Relaxed structures from a DFT study of Mn in place of Ti paired with a vacancy of O at the 180° domain wall on (100) in tetragonal PbTiO3

They can include metastable forms and reference structures, such as a clean host or a free molecule. Learned potentials proposed many of the starting structures, and made any amorphous part.

The defect with the wall at one place (MnO107Pb36Ti35, net moment 3 μB), relaxed in r2SCAN+rVV10:
179
Lattice="8.2658 0 0 0 7.8106 0 0.0004 0.0001 35.1343" pbc="T T T"
Pb 4.104 0.198 0.003
Pb 8.236 0.199 0.003
O 2.042 1.868 0.001
O 6.175 1.867 0.001
Pb 4.103 4.104 0.003
Pb 8.238 4.104 0.003
O 2.041 5.773 0.001
O 6.175 5.774 0.001
O 0.081 1.922 1.923
O 4.213 1.922 1.923
Ti 1.891 2.008 1.947
Ti 6.024 2.008 1.947
O 0.08 5.827 1.924
O 4.213 5.827 1.922
Ti 1.891 5.913 1.948
Ti 6.024 5.913 1.947
O 2.152 3.881 1.967
O 6.285 3.881 1.967
O 2.152 7.786 1.968
O 6.285 7.786 1.968
Pb 3.77 0.029 3.911
Pb 7.903 0.03 3.91
O 2.19 1.928 3.91
O 6.323 1.928 3.91
Pb 3.77 3.935 3.91
Pb 7.903 3.934 3.91
O 2.191 5.833 3.91
O 6.322 5.833 3.91
O 0.099 1.938 5.858
O 4.232 1.938 5.859
Ti 1.869 1.951 5.86
Ti 6.002 1.951 5.862
O 2.193 3.893 5.864
O 6.327 3.893 5.865
O 0.098 5.843 5.857
O 4.232 5.843 5.861
Ti 1.868 5.856 5.863
Ti 6.003 5.856 5.862
O 2.193 7.798 5.863
O 6.327 7.798 5.864
O 2.191 1.939 7.817
O 6.326 1.939 7.817
Pb 3.77 3.903 7.819
Pb 7.902 3.9 7.82
O 2.188 5.845 7.819
O 6.327 5.845 7.818
Pb 3.77 7.804 7.819
Pb 7.902 7.807 7.82
O 0.101 1.94 9.773
Ti 1.871 1.944 9.768
O 4.231 1.941 9.77
Ti 5.999 1.944 9.775
O 2.194 3.894 9.774
O 6.323 3.894 9.771
O 0.099 5.846 9.782
Ti 1.869 5.849 9.778
O 4.231 5.846 9.767
Ti 6 5.849 9.773
O 2.195 7.799 9.775
O 6.323 7.798 9.772
O 2.199 1.941 11.725
O 6.32 1.94 11.726
Pb 3.775 3.904 11.728
Pb 7.899 3.897 11.728
O 2.204 5.845 11.73
O 6.305 5.844 11.731
Pb 3.775 7.797 11.729
Pb 7.899 7.805 11.728
O 0.105 1.94 13.671
Ti 1.874 1.944 13.665
O 4.229 1.941 13.69
Ti 5.999 1.945 13.691
O 2.19 3.895 13.68
O 6.33 3.893 13.684
O 0.092 5.844 13.653
Ti 1.859 5.85 13.695
O 4.236 5.845 13.726
Ti 6.01 5.85 13.69
O 2.19 7.797 13.678
O 6.33 7.797 13.683
O 2.184 1.939 15.628
O 6.342 1.937 15.627
Pb 3.734 3.907 15.639
Pb 7.942 3.902 15.627
O 2.108 5.846 15.649
O 6.39 5.843 15.644
Pb 3.732 7.799 15.646
Pb 7.941 7.807 15.628
O 0.08 1.938 17.577
Ti 1.846 1.947 17.575
O 4.24 1.937 17.574
Ti 6.02 1.951 17.576
O 2.111 3.914 17.57
O 6.369 3.902 17.571
Mn 1.932 5.848 17.573
O 4.258 5.845 17.579
Ti 5.991 5.854 17.575
O 2.113 7.776 17.573
O 6.373 7.785 17.569
Pb 3.731 0.019 19.503
Pb 7.943 0.03 19.517
O 2.183 1.93 19.513
O 6.337 1.923 19.514
Pb 3.727 3.941 19.506
Pb 7.954 3.943 19.514
O 2.1 5.832 19.492
O 6.393 5.836 19.496
O 2.143 3.882 21.447
O 6.29 3.88 21.447
O 4.215 5.82 21.444
O 2.149 7.786 21.448
O 6.283 7.782 21.449
O 0.083 1.916 21.498
O 4.211 1.926 21.488
Ti 1.894 2.001 21.489
Ti 6.024 2.014 21.457
O 0.071 5.829 21.521
Ti 1.88 5.91 21.459
Ti 6.032 5.914 21.46
Pb 4.136 0.197 23.414
Pb 8.231 0.193 23.421
O 2.039 1.874 23.418
O 6.166 1.862 23.415
Pb 4.114 4.109 23.402
Pb 8.245 4.097 23.425
O 2.053 5.771 23.41
O 6.142 5.778 23.409
O 4.001 1.921 25.337
O 8.13 1.921 25.335
O 4 5.826 25.344
O 8.127 5.829 25.319
Ti 2.192 2.007 25.363
Ti 6.319 2.009 25.359
O 1.923 3.881 25.381
O 6.06 3.882 25.375
Ti 2.191 5.914 25.353
Ti 6.315 5.911 25.358
O 1.926 7.786 25.38
O 6.055 7.786 25.377
Pb 0.311 0.032 27.321
Pb 4.442 0.033 27.322
O 1.89 1.926 27.323
O 6.021 1.927 27.322
Pb 0.311 3.938 27.321
Pb 4.441 3.939 27.322
O 1.883 5.833 27.321
O 6.026 5.831 27.32
O 3.981 1.935 29.275
O 8.114 1.935 29.274
Ti 2.21 1.958 29.276
Ti 6.343 1.959 29.274
O 1.885 3.892 29.273
O 6.018 3.892 29.274
O 3.981 5.84 29.27
O 8.114 5.84 29.277
Ti 2.209 5.864 29.273
Ti 6.343 5.864 29.275
O 1.886 7.797 29.274
O 6.019 7.797 29.274
Pb 0.31 0.033 31.23
Pb 4.443 0.034 31.23
O 1.89 1.926 31.227
O 6.023 1.926 31.227
Pb 0.31 3.94 31.23
Pb 4.443 3.939 31.229
O 1.891 5.831 31.226
O 6.022 5.831 31.226
O 4.001 1.921 33.213
O 8.134 1.921 33.213
Ti 2.189 2.009 33.191
Ti 6.322 2.009 33.19
O 1.929 3.88 33.169
O 6.062 3.88 33.169
O 4.001 5.827 33.214
O 8.134 5.826 33.212
Ti 2.19 5.914 33.19
Ti 6.322 5.914 33.19
O 1.929 7.786 33.169
O 6.062 7.785 33.168
